Relaxed structures from a DFT study of CH4 adsorbed on amorphous InGaZnO4 with 6.9 OH per nm²

They can include metastable forms and reference structures, such as a clean host or a free molecule. Learned potentials proposed many of the starting structures, and made any amorphous part.

A slab (CGa12H18In12O55Zn12), relaxed in r2SCAN+rVV10 with the first 49 atoms held:
110
Lattice="10.829 0 0 0.3179 10.7511 0 0 0 29" pbc="T T F"
H 6.159 1.301 5.038
H 9.985 6.903 5
O 6.706 1.677 5.732
H 1.831 8.44 5.737
O 10.09 6.826 5.95
H 6.772 5.285 6.134
O 8.868 9.608 6.05
O 2.513 8.651 6.381
H 3.297 10.146 6.561
Zn 3.717 7.121 6.902
Zn 6.086 3.032 7.03
O 6.423 4.947 6.963
O 2.601 5.678 7.016
In 7.698 0.346 7.124
Zn 0.766 6.134 7.088
Ga 9.493 8.29 7.071
O 3.888 10.652 7.162
O 5.386 7.717 7.442
O 4.489 2.702 8.114
O 0.259 7.92 8.051
O 1.716 3.176 8.243
Zn 1.709 9.127 8.236
Ga 4.83 9.322 8.173
O 7.258 2.042 8.269
In 2.622 1.39 8.402
H 9.552 5.044 8.396
O 10.501 5.272 8.447
O 8.415 7.617 8.45
O 6.345 10.305 8.376
In 3.377 4.463 8.578
In 6.727 6.307 8.645
O 9.246 10.389 8.787
O 0.994 0.127 8.881
O 3.435 8.629 9.243
In 5.629 1.426 9.6
O 8.09 4.944 9.619
O 4.987 5.459 9.582
Ga 10.218 0.599 9.681
O 9.913 2.411 9.734
Zn 8.079 2.971 9.749
In 10.23 7.105 9.838
In 7.68 9.351 9.783
In 0.573 3.853 9.89
O 3.678 0.929 10.12
O 2.184 5.177 10.183
Zn 4.381 7.154 10.381
O 6.287 7.765 10.385
O 6.467 2.804 10.964
Zn 2.419 8.977 10.968
O 0.556 8.511 10.884
O 6.585 0.075 10.972
O 1.538 2.359 11.113
O 10.399 5.539 11.208
Zn 5.675 4.57 11.291
Ga 8.679 4.981 11.436
O 9.959 0.344 11.524
O 8.755 8.314 11.481
Ga 2.893 1.189 11.864
O 3.314 7.321 11.907
Ga 7.091 7.536 12.067
Ga 10.274 9.34 12.096
O 8.906 3.309 12.207
O 7.181 5.713 12.214
In 2.319 5.428 12.274
O 3.057 10.106 12.316
In 10.749 2.185 12.442
In 6.553 1.26 12.602
O 4.268 4.599 12.659
O 4.457 1.642 12.875
O 6.017 8.423 13.232
Zn 4.104 8.623 13.163
O 1.618 1.326 13.443
O 0.971 4.066 13.515
Ga 4.733 3.229 13.764
O 1.337 6.598 13.797
O 10.772 9.605 13.85
O 7.435 0.002 14.042
O 6.609 2.944 14.017
Ga 8.409 3.393 14.018
Zn 1.872 10.293 14.191
H 1.856 7.292 14.257
O 9.734 2.127 14.445
O 9.127 4.986 14.545
Ga 6.931 9.214 14.641
Zn 9.213 0.322 14.731
Ga 0.23 5.372 14.728
O 2.895 8.704 14.727
H 4.611 6.087 14.895
O 8.262 7.984 14.92
In 1.493 2.555 15.086
O 3.614 3.145 15.265
Zn 10.244 8.467 15.337
H 3.422 8.843 15.525
Ga 8.559 6.34 15.702
H 3.663 3.941 15.809
O 5.66 9.442 15.922
O 1.419 0.678 16.011
C 4.4 6.165 15.963
O 10.396 6.691 15.962
H 3.325 6.093 16.133
O 0.984 4.287 16.166
H 5.585 10.359 16.201
H 4.752 7.133 16.32
O 10.023 10.14 16.391
H 0.629 0.429 16.514
H 4.941 5.383 16.5
H 0.525 4.354 17.008
O 7.472 5.672 16.951
H 9.38 10.095 17.104
H 6.892 6.344 17.318

A slab (CGa12H18In12O55Zn12), relaxed in r2SCAN+rVV10 with the first 49 atoms held:
110
Lattice="10.829 0 0 0.3179 10.7511 0 0 0 29" pbc="T T F"
H 6.159 1.301 5.038
H 9.985 6.903 5
O 6.706 1.677 5.732
H 1.831 8.44 5.737
O 10.09 6.826 5.95
H 6.772 5.285 6.134
O 8.868 9.608 6.05
O 2.513 8.651 6.381
H 3.297 10.146 6.561
Zn 3.717 7.121 6.902
Zn 6.086 3.032 7.03
O 6.423 4.947 6.963
O 2.601 5.678 7.016
In 7.698 0.346 7.124
Zn 0.766 6.134 7.088
Ga 9.493 8.29 7.071
O 3.888 10.652 7.162
O 5.386 7.717 7.442
O 4.489 2.702 8.114
O 0.259 7.92 8.051
O 1.716 3.176 8.243
Zn 1.709 9.127 8.236
Ga 4.83 9.322 8.173
O 7.258 2.042 8.269
In 2.622 1.39 8.402
H 9.552 5.044 8.396
O 10.501 5.272 8.447
O 8.415 7.617 8.45
O 6.345 10.305 8.376
In 3.377 4.463 8.578
In 6.727 6.307 8.645
O 9.246 10.389 8.787
O 0.994 0.127 8.881
O 3.435 8.629 9.243
In 5.629 1.426 9.6
O 8.09 4.944 9.619
O 4.987 5.459 9.582
Ga 10.218 0.599 9.681
O 9.913 2.411 9.734
Zn 8.079 2.971 9.749
In 10.23 7.105 9.838
In 7.68 9.351 9.783
In 0.573 3.853 9.89
O 3.678 0.929 10.12
O 2.184 5.177 10.183
Zn 4.381 7.154 10.381
O 6.287 7.765 10.385
O 6.467 2.804 10.964
Zn 2.419 8.977 10.968
O 0.564 8.507 10.879
O 6.584 0.076 10.972
O 1.538 2.36 11.114
O 10.4 5.538 11.211
Zn 5.675 4.576 11.293
Ga 8.678 4.979 11.435
O 8.766 8.319 11.442
O 9.959 0.345 11.521
Ga 2.893 1.192 11.861
O 3.3 7.318 11.903
Ga 7.118 7.544 12.085
Ga 10.276 9.338 12.079
O 8.907 3.302 12.197
O 7.183 5.716 12.215
In 2.307 5.427 12.276
O 3.05 10.108 12.321
In 10.751 2.179 12.442
In 6.534 1.257 12.599
O 4.263 4.609 12.664
O 4.446 1.649 12.88
Zn 4.1 8.616 13.147
O 6.001 8.473 13.198
O 1.63 1.336 13.447
O 0.965 4.06 13.524
Ga 4.727 3.238 13.766
O 1.326 6.585 13.819
O 10.806 9.623 13.82
O 6.597 2.937 14.014
Ga 8.398 3.354 14.002
O 7.421 0.029 14.06
Zn 1.885 10.297 14.177
H 1.858 7.278 14.268
O 9.733 2.105 14.436
O 8.373 7.913 14.472
O 9.117 4.927 14.56
Ga 7.026 9.169 14.576
Zn 9.22 0.304 14.726
Ga 0.207 5.349 14.741
O 2.895 8.69 14.716
In 1.5 2.556 15.09
Zn 10.285 8.417 15.229
O 3.612 3.171 15.272
H 4.267 6.152 15.429
Ga 8.497 6.385 15.524
H 3.349 8.744 15.564
H 3.67 3.963 15.823
O 10.325 6.677 15.941
O 1.411 0.669 16.006
O 6.063 9.089 16.116
O 0.944 4.265 16.185
O 9.962 10.04 16.346
H 0.634 0.42 16.526
C 3.978 6.176 16.482
H 5.956 9.946 16.537
H 2.901 6.053 16.582
O 7.16 6.084 16.662
H 6.656 6.899 16.781
H 4.28 7.138 16.895
H 0.454 4.304 17.011
H 4.516 5.401 17.03
H 9.31 9.96 17.046

A slab (CGa12H18In12O55Zn12), relaxed in r2SCAN+rVV10 with the first 49 atoms held:
110
Lattice="10.829 0 0 0.3179 10.7511 0 0 0 29" pbc="T T F"
H 6.159 1.301 5.038
H 9.985 6.903 5
O 6.706 1.677 5.732
H 1.831 8.44 5.737
O 10.09 6.826 5.95
H 6.772 5.285 6.134
O 8.868 9.608 6.05
O 2.513 8.651 6.381
H 3.297 10.146 6.561
Zn 3.717 7.121 6.902
Zn 6.086 3.032 7.03
O 6.423 4.947 6.963
O 2.601 5.678 7.016
In 7.698 0.346 7.124
Zn 0.766 6.134 7.088
Ga 9.493 8.29 7.071
O 3.888 10.652 7.162
O 5.386 7.717 7.442
O 4.489 2.702 8.114
O 0.259 7.92 8.051
O 1.716 3.176 8.243
Zn 1.709 9.127 8.236
Ga 4.83 9.322 8.173
O 7.258 2.042 8.269
In 2.622 1.39 8.402
H 9.552 5.044 8.396
O 10.501 5.272 8.447
O 8.415 7.617 8.45
O 6.345 10.305 8.376
In 3.377 4.463 8.578
In 6.727 6.307 8.645
O 9.246 10.389 8.787
O 0.994 0.127 8.881
O 3.435 8.629 9.243
In 5.629 1.426 9.6
O 8.09 4.944 9.619
O 4.987 5.459 9.582
Ga 10.218 0.599 9.681
O 9.913 2.411 9.734
Zn 8.079 2.971 9.749
In 10.23 7.105 9.838
In 7.68 9.351 9.783
In 0.573 3.853 9.89
O 3.678 0.929 10.12
O 2.184 5.177 10.183
Zn 4.381 7.154 10.381
O 6.287 7.765 10.385
O 6.467 2.804 10.964
Zn 2.419 8.977 10.968
O 0.564 8.507 10.879
O 6.584 0.076 10.972
O 1.538 2.36 11.114
O 10.399 5.537 11.211
Zn 5.675 4.576 11.293
Ga 8.678 4.979 11.435
O 8.766 8.319 11.443
O 9.959 0.345 11.521
Ga 2.893 1.192 11.861
O 3.301 7.318 11.903
Ga 7.117 7.543 12.085
Ga 10.276 9.338 12.079
O 8.907 3.302 12.198
O 7.183 5.716 12.215
In 2.308 5.427 12.276
O 3.051 10.108 12.321
In 10.751 2.179 12.441
In 6.535 1.258 12.599
O 4.264 4.609 12.664
O 4.447 1.649 12.879
Zn 4.101 8.616 13.147
O 6.003 8.472 13.199
O 1.629 1.336 13.446
O 0.965 4.06 13.524
Ga 4.727 3.237 13.766
O 1.326 6.586 13.818
O 10.806 9.624 13.82
O 6.598 2.937 14.014
Ga 8.399 3.355 14.004
O 7.422 0.029 14.06
Zn 1.887 10.297 14.176
H 1.859 7.277 14.267
O 9.734 2.106 14.437
O 8.373 7.914 14.479
O 9.118 4.928 14.562
Ga 7.025 9.17 14.577
Zn 9.221 0.305 14.726
Ga 0.209 5.349 14.741
O 2.896 8.691 14.717
In 1.5 2.555 15.09
Zn 10.287 8.418 15.23
O 3.612 3.169 15.272
H 4.305 6.14 15.394
Ga 8.5 6.385 15.529
H 3.353 8.749 15.562
H 3.669 3.962 15.821
O 10.329 6.678 15.942
O 1.413 0.668 16.006
O 6.055 9.095 16.111
O 0.948 4.266 16.184
O 9.965 10.041 16.346
C 4.001 6.173 16.442
H 0.635 0.419 16.525
H 2.922 6.056 16.528
H 5.955 9.952 16.535
O 7.17 6.083 16.674
H 6.662 6.897 16.791
H 4.302 7.135 16.854
H 0.462 4.307 17.013
H 4.527 5.399 17.003
H 9.315 9.963 17.048
